Relaxed structures from a DFT study of Pt on Ru's site at the basal ⟨a⟩ edge dislocation in Ru (P63/mmc)

They can include metastable forms and reference structures, such as a clean host or a free molecule. Learned potentials proposed many of the starting structures, and made any amorphous part.

The defect in the dipole's cell (PtRu743), relaxed in PBEsol with the first 500 atoms held:
744
Lattice="41.8698 0 0 0.0729 25.5336 2.3305 0 0 9.3219" pbc="T T T"
Ru 9.901 5.577 0.554
Ru 4.471 1.298 0.74
Ru 15.733 1.311 0.733
Ru 7.262 1.406 0.698
Ru 10.095 1.443 0.69
Ru 12.938 1.419 0.696
Ru 4.173 5.471 0.749
Ru 16.022 5.474 0.738
Ru 7.103 5.578 0.681
Ru 13.245 5.621 0.669
Ru 21.319 1.009 0.784
Ru 40.768 1.008 0.784
Ru 1.676 1.15 0.764
Ru 18.534 1.159 0.763
Ru 26.981 4.971 0.786
Ru 35.134 4.976 0.785
Ru 24.264 5.072 0.781
Ru 37.849 5.077 0.781
Ru 21.541 5.201 0.775
Ru 40.57 5.202 0.775
Ru 1.43 5.335 0.768
Ru 18.815 5.339 0.767
Ru 8.628 3.496 1.405
Ru 11.547 3.532 1.365
Ru 0.19 3.17 1.537
Ru 20.036 3.173 1.536
Ru 2.963 3.311 1.514
Ru 17.249 3.324 1.504
Ru 5.788 3.47 1.456
Ru 14.428 3.473 1.461
Ru 31.063 7.032 1.546
Ru 25.691 7.139 1.548
Ru 28.376 7.061 1.546
Ru 33.751 7.065 1.547
Ru 36.436 7.144 1.549
Ru 23.187 11.537 1.545
Ru 38.963 11.541 1.546
Ru 22.799 3.031 1.552
Ru 39.3 3.033 1.553
Ru 23.013 7.254 1.551
Ru 39.115 7.257 1.551
Ru 20.35 7.39 1.56
Ru 41.782 7.389 1.557
Ru 2.553 7.53 1.575
Ru 17.712 7.539 1.58
Ru 5.15 7.698 1.622
Ru 15.136 7.723 1.636
Ru 20.576 11.691 1.563
Ru 41.578 11.687 1.561
Ru 2.316 11.837 1.58
Ru 17.971 11.848 1.583
Ru 4.92 11.984 1.602
Ru 15.368 11.998 1.605
Ru 7.533 12.089 1.621
Ru 10.146 12.115 1.636
Ru 12.755 12.094 1.623
Ru 20.738 16.004 1.55
Ru 41.43 16 1.55
Ru 2.19 16.139 1.56
Ru 18.112 16.15 1.561
Ru 4.835 16.262 1.568
Ru 7.493 16.35 1.574
Ru 15.468 16.273 1.569
Ru 10.153 16.38 1.577
Ru 12.812 16.356 1.575
Ru 7.663 7.888 1.708
Ru 12.62 7.874 1.74
Ru 10.159 7.818 1.769
Ru 11.422 5.6 2.842
Ru 8.68 5.588 2.918
Ru 8.665 1.425 3.028
Ru 11.523 1.447 3.008
Ru 14.332 1.374 3.049
Ru 5.598 5.536 3.048
Ru 0.287 1.079 3.105
Ru 19.927 1.083 3.104
Ru 3.072 1.224 3.084
Ru 17.135 1.235 3.081
Ru 5.876 1.366 3.051
Ru 28.34 4.937 3.118
Ru 33.775 4.941 3.117
Ru 25.622 5.018 3.114
Ru 36.492 5.023 3.114
Ru 22.904 5.135 3.109
Ru 39.209 5.138 3.109
Ru 0.062 5.268 3.103
Ru 20.179 5.269 3.102
Ru 2.804 5.402 3.094
Ru 17.424 5.408 3.087
Ru 14.637 5.551 3.055
Ru 28.409 9.181 3.082
Ru 31.069 9.156 3.08
Ru 33.728 9.185 3.083
Ru 25.753 9.265 3.088
Ru 36.386 9.271 3.089
Ru 23.11 9.389 3.096
Ru 39.031 9.393 3.096
Ru 20.483 9.535 3.108
Ru 41.662 9.532 3.106
Ru 2.405 9.682 3.123
Ru 17.877 9.694 3.126
Ru 20.646 13.848 3.094
Ru 41.514 13.845 3.095
Ru 2.259 13.991 3.11
Ru 18.035 14.002 3.112
Ru 4.883 14.128 3.126
Ru 15.413 14.139 3.127
Ru 7.516 14.218 3.138
Ru 12.781 14.225 3.141
Ru 10.149 14.255 3.145
Ru 2.106 18.274 3.105
Ru 18.208 18.285 3.106
Ru 4.784 18.389 3.108
Ru 15.529 18.399 3.109
Ru 7.47 18.469 3.11
Ru 10.157 18.503 3.111
Ru 12.845 18.476 3.11
Ru 1.918 22.499 3.104
Ru 18.419 22.509 3.104
Ru 4.67 22.621 3.091
Ru 15.664 22.633 3.09
Ru 7.418 22.709 3.08
Ru 10.166 22.745 3.076
Ru 12.916 22.717 3.08
Ru 4.992 9.849 3.151
Ru 15.295 9.866 3.158
Ru 7.577 9.971 3.202
Ru 10.145 9.992 3.228
Ru 12.716 9.982 3.209
Ru 10.095 3.496 3.707
Ru 12.965 3.523 3.729
Ru 4.374 3.387 3.818
Ru 15.847 3.402 3.819
Ru 7.219 3.535 3.766
Ru 6.004 24.78 3.836
Ru 14.339 24.794 3.835
Ru 8.776 24.852 3.818
Ru 11.563 24.857 3.816
Ru 24.178 2.965 3.89
Ru 37.924 2.969 3.89
Ru 21.42 3.101 3.875
Ru 40.679 3.101 3.876
Ru 1.574 3.241 3.858
Ru 18.645 3.248 3.851
Ru 29.719 7.038 3.877
Ru 32.407 7.041 3.877
Ru 27.032 7.095 3.877
Ru 35.094 7.098 3.878
Ru 24.351 7.192 3.88
Ru 37.776 7.198 3.88
Ru 21.679 7.32 3.885
Ru 40.451 7.322 3.884
Ru 1.236 7.458 3.894
Ru 19.028 7.463 3.896
Ru 3.858 7.61 3.922
Ru 16.419 7.627 3.931
Ru 24.496 11.463 3.868
Ru 37.652 11.47 3.869
Ru 21.881 11.614 3.884
Ru 40.271 11.614 3.884
Ru 1.012 11.762 3.901
Ru 19.273 11.769 3.903
Ru 3.618 11.914 3.922
Ru 16.671 11.926 3.925
Ru 6.225 12.043 3.942
Ru 14.065 12.057 3.946
Ru 0.873 16.07 3.886
Ru 19.427 16.079 3.886
Ru 3.511 16.205 3.895
Ru 16.792 16.215 3.895
Ru 6.163 16.311 3.901
Ru 14.141 16.321 3.902
Ru 8.823 16.374 3.906
Ru 11.482 16.376 3.906
Ru 0.649 20.329 3.881
Ru 19.677 20.339 3.882
Ru 3.369 20.455 3.876
Ru 16.955 20.466 3.876
Ru 6.086 20.557 3.871
Ru 8.803 20.618 3.868
Ru 11.521 20.618 3.868
Ru 14.239 20.567 3.871
Ru 0.451 24.524 3.873
Ru 19.899 24.53 3.872
Ru 3.228 24.663 3.855
Ru 17.116 24.674 3.852
Ru 6.408 7.809 3.983
Ru 13.884 7.835 4.021
Ru 8.841 12.116 3.961
Ru 11.449 12.112 3.962
Ru 8.9 7.882 4.086
Ru 11.399 7.853 4.086
Ru 10.269 5.571 5.209
Ru 13.051 5.58 5.301
Ru 21.319 1.009 5.445
Ru 40.768 1.008 5.445
Ru 1.677 1.151 5.426
Ru 18.533 1.158 5.423
Ru 4.471 1.296 5.399
Ru 15.732 1.314 5.398
Ru 7.263 1.408 5.362
Ru 10.099 1.441 5.35
Ru 12.938 1.415 5.354
Ru 26.981 4.971 5.446
Ru 35.133 4.976 5.447
Ru 24.264 5.072 5.442
Ru 37.85 5.078 5.442
Ru 21.542 5.2 5.436
Ru 40.57 5.203 5.437
Ru 1.424 5.335 5.429
Ru 18.805 5.34 5.428
Ru 4.2 5.466 5.408
Ru 16.055 5.485 5.403
Ru 6.974 5.611 5.356
Ru 27.08 9.217 5.416
Ru 29.738 9.161 5.411
Ru 32.398 9.161 5.412
Ru 35.058 9.222 5.416
Ru 24.429 9.324 5.422
Ru 37.711 9.328 5.423
Ru 21.794 9.461 5.431
Ru 40.349 9.462 5.431
Ru 1.101 9.605 5.444
Ru 19.177 9.613 5.447
Ru 21.949 13.77 5.415
Ru 40.21 13.77 5.416
Ru 0.951 13.918 5.433
Ru 19.341 13.926 5.434
Ru 3.57 14.062 5.449
Ru 0.77 18.21 5.434
Ru 19.542 18.219 5.433
Ru 3.444 18.335 5.437
Ru 16.87 18.346 5.438
Ru 6.126 18.435 5.439
Ru 14.188 18.442 5.44
Ru 8.813 18.493 5.441
Ru 11.502 18.498 5.441
Ru 0.54 22.431 5.442
Ru 19.799 22.439 5.442
Ru 3.295 22.563 5.428
Ru 17.041 22.574 5.428
Ru 6.044 22.671 5.416
Ru 8.793 22.734 5.408
Ru 11.54 22.739 5.406
Ru 14.29 22.681 5.415
Ru 3.703 9.761 5.466
Ru 16.585 9.782 5.469
Ru 6.28 9.925 5.505
Ru 14.003 9.938 5.516
Ru 16.725 14.076 5.45
Ru 6.198 14.183 5.463
Ru 8.833 14.246 5.474
Ru 14.098 14.19 5.466
Ru 11.465 14.251 5.474
Ru 8.864 9.995 5.552
Ru 11.425 9.997 5.553
Ru 8.654 3.524 6.037
Ru 5.778 3.46 6.131
Ru 11.563 3.492 6.06
Ru 14.411 3.491 6.104
Ru 10.173 24.868 6.145
Ru 22.8 3.03 6.213
Ru 39.301 3.033 6.214
Ru 0.189 3.17 6.199
Ru 20.034 3.174 6.195
Ru 2.968 3.313 6.171
Ru 17.253 3.323 6.17
Ru 31.063 7.032 6.207
Ru 25.691 7.139 6.209
Ru 28.375 7.061 6.207
Ru 33.75 7.065 6.208
Ru 36.436 7.144 6.209
Ru 23.013 7.254 6.212
Ru 39.115 7.258 6.212
Ru 20.35 7.39 6.219
Ru 41.782 7.389 6.219
Ru 2.556 7.528 6.234
Ru 17.717 7.541 6.242
Ru 23.187 11.538 6.206
Ru 38.963 11.541 6.207
Ru 20.576 11.691 6.224
Ru 41.578 11.687 6.222
Ru 2.316 11.837 6.241
Ru 17.971 11.849 6.244
Ru 20.739 16.005 6.21
Ru 41.43 15.999 6.211
Ru 2.19 16.139 6.221
Ru 18.112 16.15 6.222
Ru 4.835 16.262 6.229
Ru 7.493 16.349 6.235
Ru 15.468 16.273 6.23
Ru 10.152 16.38 6.238
Ru 12.812 16.356 6.235
Ru 2.01 20.394 6.209
Ru 18.316 20.404 6.209
Ru 4.727 20.509 6.204
Ru 15.597 20.52 6.204
Ru 7.445 20.594 6.2
Ru 10.162 20.626 6.198
Ru 12.879 20.6 6.2
Ru 21.291 24.456 6.213
Ru 40.931 24.453 6.213
Ru 1.84 24.595 6.194
Ru 18.507 24.604 6.193
Ru 4.617 24.726 6.174
Ru 15.727 24.736 6.174
Ru 7.388 24.823 6.159
Ru 12.949 24.831 6.153
Ru 5.148 7.696 6.282
Ru 15.139 7.734 6.302
Ru 4.92 11.984 6.263
Ru 15.369 11.998 6.266
Ru 7.533 12.088 6.28
Ru 10.145 12.115 6.297
Ru 12.755 12.094 6.286
Ru 10.139 7.82 6.431
Ru 7.669 7.877 6.381
Ru 12.633 7.89 6.387
Ru 8.727 5.606 7.514
Ru 11.46 5.591 7.553
Ru 3.073 1.223 7.745
Ru 17.135 1.237 7.741
Ru 5.872 1.363 7.715
Ru 8.673 1.441 7.674
Ru 11.529 1.432 7.689
Ru 14.325 1.382 7.705
Ru 5.578 5.539 7.727
Ru 14.614 5.551 7.693
Ru 28.409 9.181 7.743
Ru 31.068 9.156 7.74
Ru 33.728 9.184 7.744
Ru 25.753 9.266 7.749
Ru 7.418 22.709 7.742
Ru 10.167 22.744 7.737
Ru 12.915 22.716 7.74
Ru 0.286 1.079 7.766
Ru 19.926 1.083 7.765
Ru 28.34 4.937 7.779
Ru 33.775 4.941 7.779
Ru 25.622 5.018 7.775
Ru 36.492 5.023 7.775
Ru 22.904 5.135 7.77
Ru 39.209 5.138 7.77
Ru 0.06 5.268 7.764
Ru 20.178 5.269 7.763
Ru 2.807 5.401 7.752
Ru 17.427 5.41 7.752
Ru 36.386 9.271 7.75
Ru 23.109 9.389 7.757
Ru 39.031 9.393 7.757
Ru 20.483 9.535 7.768
Ru 41.662 9.532 7.768
Ru 2.405 9.682 7.783
Ru 17.878 9.694 7.788
Ru 4.992 9.846 7.812
Ru 15.296 9.871 7.82
Ru 20.646 13.849 7.755
Ru 41.515 13.844 7.756
Ru 2.259 13.991 7.771
Ru 18.035 14.002 7.772
Ru 4.883 14.127 7.786
Ru 15.413 14.14 7.789
Ru 7.516 14.219 7.8
Ru 12.781 14.225 7.801
Ru 10.149 14.255 7.806
Ru 2.105 18.275 7.767
Ru 18.207 18.285 7.767
Ru 4.785 18.389 7.769
Ru 15.53 18.399 7.77
Ru 7.469 18.47 7.771
Ru 10.158 18.503 7.772
Ru 12.845 18.476 7.771
Ru 1.919 22.499 7.765
Ru 18.419 22.508 7.765
Ru 4.671 22.622 7.751
Ru 15.664 22.633 7.752
Ru 7.572 9.978 7.861
Ru 10.147 9.992 7.889
Ru 12.711 9.979 7.872
Ru 7.233 3.523 8.403
Ru 10.09 3.501 8.373
Ru 12.978 3.547 8.415
Ru 21.419 3.101 8.536
Ru 40.678 3.101 8.538
Ru 1.576 3.241 8.517
Ru 18.647 3.249 8.515
Ru 4.365 3.387 8.488
Ru 15.836 3.402 8.469
Ru 29.719 7.039 8.538
Ru 32.407 7.04 8.538
Ru 27.032 7.094 8.539
Ru 35.094 7.1 8.539
Ru 24.351 7.193 8.541
Ru 37.776 7.197 8.541
Ru 21.679 7.32 8.545
Ru 40.451 7.322 8.545
Ru 24.496 11.464 8.529
Ru 37.652 11.469 8.53
Ru 21.881 11.613 8.545
Ru 40.271 11.614 8.545
Ru 0.873 16.071 8.547
Ru 19.428 16.078 8.547
Ru 0.649 20.33 8.542
Ru 19.678 20.338 8.543
Ru 3.37 20.455 8.537
Ru 16.956 20.466 8.537
Ru 6.086 20.557 8.532
Ru 8.803 20.615 8.529
Ru 11.521 20.622 8.529
Ru 14.238 20.566 8.532
Ru 0.45 24.524 8.534
Ru 19.899 24.531 8.533
Ru 3.229 24.663 8.515
Ru 17.116 24.675 8.513
Ru 6.003 24.781 8.498
Ru 8.778 24.85 8.479
Ru 14.338 24.793 8.495
Ru 11.565 24.858 8.479
Ru 24.178 2.964 8.551
Ru 37.923 2.969 8.551
Ru 1.237 7.458 8.554
Ru 19.03 7.463 8.559
Ru 3.858 7.607 8.583
Ru 16.42 7.631 8.595
Ru 1.012 11.762 8.562
Ru 19.273 11.769 8.564
Ru 3.618 11.912 8.583
Ru 16.671 11.928 8.587
Ru 6.224 12.047 8.604
Ru 8.841 12.112 8.62
Ru 11.449 12.118 8.625
Ru 14.064 12.053 8.607
Ru 3.511 16.204 8.556
Ru 16.792 16.216 8.557
Ru 6.163 16.312 8.562
Ru 14.141 16.32 8.564
Ru 8.823 16.373 8.567
Ru 11.483 16.377 8.567
Ru 6.411 7.811 8.66
Ru 13.888 7.837 8.66
Ru 8.905 7.877 8.739
Ru 11.405 7.865 8.753
Ru 27.08 9.218 10.076
Ru 29.738 9.159 10.072
Ru 32.398 9.162 10.073
Ru 35.058 9.221 10.077
Ru 24.429 9.323 10.083
Ru 37.71 9.328 10.084
Ru 21.794 9.461 10.093
Ru 40.349 9.461 10.092
Ru 1.102 9.605 10.105
Ru 19.177 9.613 10.107
Ru 3.701 9.763 10.126
Ru 16.581 9.779 10.133
Ru 21.949 13.771 10.076
Ru 40.21 13.77 10.077
Ru 0.951 13.918 10.094
Ru 19.341 13.926 10.095
Ru 3.57 14.063 10.11
Ru 16.725 14.075 10.112
Ru 6.198 14.181 10.124
Ru 8.833 14.248 10.134
Ru 11.465 14.249 10.136
Ru 14.098 14.192 10.126
Ru 0.77 18.21 10.094
Ru 19.542 18.219 10.095
Ru 3.444 18.335 10.098
Ru 16.87 18.346 10.099
Ru 6.126 18.434 10.101
Ru 14.188 18.444 10.101
Ru 8.813 18.495 10.102
Ru 11.502 18.497 10.102
Ru 0.54 22.431 10.102
Ru 19.8 22.439 10.104
Ru 3.295 22.563 10.089
Ru 17.041 22.575 10.089
Ru 6.044 22.671 10.077
Ru 8.793 22.735 10.068
Ru 11.541 22.739 10.069
Ru 14.289 22.68 10.076
Ru 6.283 9.923 10.167
Ru 14.004 9.938 10.177
Ru 8.863 10.001 10.21
Ru 11.424 9.991 10.218
Ru 4.617 24.724 10.837
Ru 15.725 24.739 10.833
Ru 7.392 24.823 10.816
Ru 12.953 24.833 10.817
Ru 10.167 24.869 10.807
Ru 2.01 20.394 10.87
Ru 18.316 20.404 10.87
Ru 4.728 20.509 10.865
Ru 15.597 20.52 10.865
Ru 7.445 20.593 10.861
Ru 10.162 20.626 10.859
Ru 12.88 20.6 10.861
Ru 21.292 24.456 10.874
Ru 40.932 24.453 10.874
Ru 1.84 24.595 10.855
Ru 18.506 24.604 10.854
Ru 26.883 0.742 0.811
Ru 29.663 0.65 0.817
Ru 32.432 0.658 0.816
Ru 35.216 0.756 0.81
Ru 24.099 0.871 0.798
Ru 37.994 0.876 0.797
Ru 29.699 4.91 0.785
Ru 32.414 4.913 0.785
Ru 28.437 11.302 1.524
Ru 31.072 11.273 1.519
Ru 33.709 11.306 1.525
Ru 25.806 11.4 1.534
Ru 36.34 11.408 1.535
Ru 31.075 15.5 1.46
Ru 33.654 15.55 1.49
Ru 28.505 15.551 1.481
Ru 25.931 15.684 1.518
Ru 36.226 15.701 1.522
Ru 23.346 15.85 1.538
Ru 38.816 15.853 1.541
Ru 28.309 2.811 1.569
Ru 31.051 2.771 1.572
Ru 33.795 2.819 1.568
Ru 25.557 2.906 1.561
Ru 36.547 2.914 1.562
Ru 31.059 17.564 2.95
Ru 28.46 13.435 3.048
Ru 31.077 13.393 3.043
Ru 28.604 17.646 2.989
Ru 33.539 17.669 2.983
Ru 26.089 17.827 3.047
Ru 31.043 0.642 3.149
Ru 28.275 0.685 3.146
Ru 33.825 0.701 3.146
Ru 25.49 0.805 3.134
Ru 36.605 0.813 3.133
Ru 22.707 0.94 3.121
Ru 39.383 0.942 3.12
Ru 31.057 4.903 3.115
Ru 33.694 13.44 3.052
Ru 25.852 13.543 3.062
Ru 36.301 13.553 3.064
Ru 23.251 13.694 3.078
Ru 38.904 13.697 3.08
Ru 36.068 17.849 3.057
Ru 23.505 18.005 3.085
Ru 38.666 18.008 3.09
Ru 20.87 18.147 3.1
Ru 41.311 18.141 3.1
Ru 23.945 22.223 3.136
Ru 38.273 22.226 3.135
Ru 21.175 22.368 3.117
Ru 41.037 22.364 3.116
Ru 29.627 21.949 3.214
Ru 32.651 21.985 3.206
Ru 26.76 22.087 3.169
Ru 35.472 22.097 3.162
Ru 29.787 15.506 3.802
Ru 32.366 15.513 3.803
Ru 27.215 15.602 3.833
Ru 34.939 15.618 3.84
Ru 29.68 2.782 3.902
Ru 32.422 2.788 3.901
Ru 26.934 2.852 3.896
Ru 35.17 2.861 3.895
Ru 27.121 11.345 3.859
Ru 29.754 11.28 3.852
Ru 32.391 11.283 3.853
Ru 35.026 11.351 3.861
Ru 24.64 15.768 3.86
Ru 37.517 15.778 3.862
Ru 22.045 15.928 3.876
Ru 40.12 15.927 3.877
Ru 34.311 19.937 3.948
Ru 25.157 20.071 3.902
Ru 37.048 20.075 3.899
Ru 22.393 20.201 3.889
Ru 39.809 20.198 3.888
Ru 31.12 24.028 3.942
Ru 28.292 24.101 3.925
Ru 33.96 24.123 3.921
Ru 25.471 24.241 3.905
Ru 36.762 24.251 3.904
Ru 22.678 24.386 3.889
Ru 39.549 24.387 3.888
Ru 27.933 19.939 3.953
Pt 31.227 19.898 4.025
Ru 29.862 17.627 5.278
Ru 32.299 17.626 5.278
Ru 27.356 17.735 5.34
Ru 29.699 4.909 5.447
Ru 32.414 4.91 5.447
Ru 29.769 13.407 5.378
Ru 32.384 13.411 5.378
Ru 27.156 13.481 5.386
Ru 34.997 13.491 5.388
Ru 24.552 13.618 5.401
Ru 37.602 13.623 5.402
Ru 34.803 17.754 5.368
Ru 24.811 17.926 5.4
Ru 37.359 17.933 5.407
Ru 22.193 18.077 5.424
Ru 39.985 18.075 5.426
Ru 29.665 0.65 5.48
Ru 26.885 0.74 5.472
Ru 32.432 0.657 5.479
Ru 35.216 0.755 5.47
Ru 24.099 0.871 5.458
Ru 37.995 0.876 5.458
Ru 28.175 22.012 5.525
Ru 34.059 22.031 5.511
Ru 25.34 22.155 5.481
Ru 36.88 22.16 5.479
Ru 22.558 22.296 5.456
Ru 39.657 22.295 5.453
Ru 31.115 21.955 5.593
Ru 28.506 15.55 6.141
Ru 31.079 15.511 6.129
Ru 28.308 2.81 6.23
Ru 31.051 2.773 6.234
Ru 33.795 2.818 6.23
Ru 25.558 2.905 6.222
Ru 36.548 2.914 6.222
Ru 28.437 11.305 6.184
Ru 31.073 11.27 6.181
Ru 33.709 11.311 6.186
Ru 25.807 11.4 6.194
Ru 36.34 11.407 6.196
Ru 33.649 15.56 6.15
Ru 25.931 15.683 6.18
Ru 36.226 15.697 6.183
Ru 23.346 15.85 6.199
Ru 38.816 15.854 6.201
Ru 35.668 20.013 6.249
Ru 23.759 20.133 6.224
Ru 38.442 20.134 6.223
Ru 21.034 20.269 6.216
Ru 41.165 20.263 6.215
Ru 26.874 24.168 6.245
Ru 35.363 24.181 6.244
Ru 24.071 24.314 6.227
Ru 38.157 24.319 6.226
Ru 29.32 19.866 6.346
Ru 32.889 19.897 6.333
Ru 26.534 20.005 6.255
Ru 29.701 24.045 6.281
Ru 32.533 24.073 6.261
Ru 28.599 17.642 7.648
Ru 31.041 17.656 7.599
Ru 28.461 13.436 7.71
Ru 31.076 13.401 7.703
Ru 33.691 13.441 7.713
Ru 25.852 13.543 7.723
Ru 36.3 13.554 7.726
Ru 23.251 13.694 7.739
Ru 38.904 13.697 7.741
Ru 33.546 17.655 7.661
Ru 26.088 17.83 7.709
Ru 36.063 17.85 7.717
Ru 23.505 18.004 7.746
Ru 38.668 18.005 7.748
Ru 31.045 0.639 7.812
Ru 28.275 0.684 7.803
Ru 33.823 0.701 7.807
Ru 25.489 0.804 7.796
Ru 36.607 0.816 7.793
Ru 22.707 0.94 7.782
Ru 39.383 0.942 7.782
Ru 31.057 4.903 7.777
Ru 20.87 18.147 7.76
Ru 41.31 18.141 7.762
Ru 26.751 22.084 7.829
Ru 35.474 22.09 7.828
Ru 23.948 22.224 7.797
Ru 38.272 22.229 7.793
Ru 21.174 22.368 7.778
Ru 41.036 22.363 7.778
Ru 29.686 21.906 7.896
Ru 32.618 21.99 7.862
Ru 27.121 11.346 8.52
Ru 29.755 11.28 8.512
Ru 32.39 11.282 8.513
Ru 35.025 11.353 8.521
Ru 29.792 15.519 8.461
Ru 32.358 15.525 8.465
Ru 27.214 15.601 8.497
Ru 34.936 15.619 8.501
Ru 24.641 15.768 8.52
Ru 37.518 15.777 8.524
Ru 22.045 15.928 8.537
Ru 40.119 15.927 8.538
Ru 39.8 20.198 8.549
Ru 22.679 24.386 8.549
Ru 39.547 24.387 8.549
Ru 29.679 2.783 8.563
Ru 32.423 2.788 8.562
Ru 26.935 2.852 8.557
Ru 35.171 2.861 8.556
Ru 27.938 19.94 8.613
Ru 34.192 19.976 8.611
Ru 25.152 20.069 8.564
Ru 37.077 20.068 8.561
Ru 22.394 20.202 8.55
Ru 31.121 24.031 8.613
Ru 28.302 24.09 8.583
Ru 33.957 24.123 8.582
Ru 25.469 24.242 8.567
Ru 36.764 24.251 8.564
Ru 31.445 19.876 8.722
Ru 29.866 17.638 9.937
Ru 29.767 13.406 10.034
Ru 32.386 13.412 10.037
Ru 27.155 13.481 10.048
Ru 34.998 13.487 10.049
Ru 32.29 17.624 9.968
Ru 27.358 17.737 10.003
Ru 34.796 17.755 10.008
Ru 24.552 13.617 10.061
Ru 37.602 13.625 10.064
Ru 24.812 17.926 10.061
Ru 37.36 17.937 10.069
Ru 22.193 18.077 10.085
Ru 39.984 18.074 10.088
Ru 25.342 22.155 10.143
Ru 36.882 22.159 10.136
Ru 22.558 22.297 10.117
Ru 39.657 22.296 10.115
Ru 31.116 21.909 10.245
Ru 28.165 22.009 10.178
Ru 34.069 22.048 10.178
Ru 26.532 20.002 10.918
Ru 35.676 20.008 10.901
Ru 23.759 20.133 10.885
Ru 38.442 20.135 10.885
Ru 21.034 20.269 10.877
Ru 41.165 20.262 10.876
Ru 29.695 24.049 10.93
Ru 32.535 24.059 10.925
Ru 26.874 24.169 10.905
Ru 35.368 24.189 10.905
Ru 24.07 24.314 10.888
Ru 38.157 24.318 10.887
Ru 29.32 19.879 10.994
Ru 32.891 19.911 10.967
